Relaxed structures: In0.5Ga0.5As0.0625Sb0.9375/In0.0625Al0.25Ga0.6875Sb on In0.125Al0.875Sb(001)

Each layer is strained to the substrate's lattice, and an alloy is one quasirandom cell.

A superlattice of the two layers (Al5As2Ga29In14Sb46), relaxed in r2SCAN:
96
Lattice="8.7823 0 0 0 8.7823 0 0 0 37.3806" pbc="T T T"
Ga 0.03 4.374 0.741
Ga 4.367 4.38 0.691
In 0.115 0.02 0.846
Ga 4.274 0.03 0.792
Sb 2.216 4.318 2.247
Sb 6.577 4.386 2.162
Sb 6.467 8.78 2.276
As 2.321 0.093 2.351
Ga 2.257 2.141 3.796
In 2.252 6.656 3.839
In 6.552 2.23 3.922
In 6.538 6.544 3.923
Sb 0.142 2.176 5.391
Sb 4.269 2.276 5.527
Sb 0.024 6.604 5.519
Sb 4.37 6.488 5.659
In 0.045 0.043 7.187
In 4.356 0.032 7.195
In 0.05 4.349 7.155
Ga 4.331 4.341 7.185
Sb 6.488 4.289 8.731
Sb 6.59 0.105 8.842
Sb 2.286 4.386 8.847
Sb 2.201 8.778 8.953
Ga 2.224 2.223 10.383
Ga 6.543 2.22 10.393
Ga 2.233 6.552 10.393
In 6.547 6.568 10.4
Sb 0.006 2.275 11.828
Sb 0.11 6.511 11.939
Sb 4.367 2.189 11.953
Sb 4.273 6.612 12.064
Ga 0.042 4.354 13.43
In 0.12 0.043 13.534
Ga 4.355 4.364 13.475
Ga 4.262 0.05 13.57
Sb 6.611 4.384 14.879
Sb 6.497 0.003 15
Sb 2.177 4.287 15
As 2.282 0.12 15.104
In 2.198 6.654 16.548
Ga 2.201 2.142 16.58
In 6.6 2.235 16.649
In 6.595 6.542 16.638
Sb 4.291 2.284 18.204
Sb 0.115 2.18 18.252
Sb 4.369 6.485 18.286
Sb 0.03 6.596 18.328
Al 0.023 0.016 19.829
In 4.383 0.018 19.831
Ga 0.042 4.371 19.789
Ga 4.351 4.362 19.837
Sb 6.599 4.364 21.293
Sb 6.675 0.016 21.416
Sb 2.185 4.385 21.374
Sb 2.12 -0.001 21.455
Ga 2.18 2.214 22.912
Ga 6.606 2.222 22.888
Ga 2.182 6.562 22.906
Ga 6.605 6.552 22.853
Sb 4.4 2.206 24.39
Sb 8.776 2.214 24.42
Sb 4.405 6.572 24.38
Sb 8.772 6.563 24.408
Ga 4.398 4.389 25.908
Ga 8.777 4.389 25.914
Al 4.399 8.781 25.914
Al 8.776 8.78 25.923
Sb 2.196 0.008 27.446
Sb 2.186 4.388 27.406
Sb 6.598 4.391 27.417
Sb 6.587 8.781 27.456
Ga 2.179 2.222 28.948
Ga 6.601 2.217 28.944
Al 2.179 6.568 28.947
Ga 6.602 6.565 28.945
Sb 4.396 2.279 30.417
Sb 4.402 6.499 30.416
Sb 8.775 2.207 30.493
Sb 8.769 6.575 30.495
Ga 4.402 4.391 32.002
Ga 8.767 4.392 32.026
In 4.395 8.778 32.022
Al 8.772 8.78 32.022
Sb 2.208 4.395 33.501
Sb 6.569 4.399 33.563
Sb 2.109 8.779 33.616
Sb 6.666 8.774 33.641
Ga 2.191 2.23 35.048
Ga 6.58 2.208 35.094
Ga 2.193 6.553 35.063
Ga 6.581 6.574 35.138
Sb 4.362 2.183 36.583
Sb 0.016 2.274 36.555
Sb 0.036 6.511 36.595
Sb 4.344 6.612 36.623
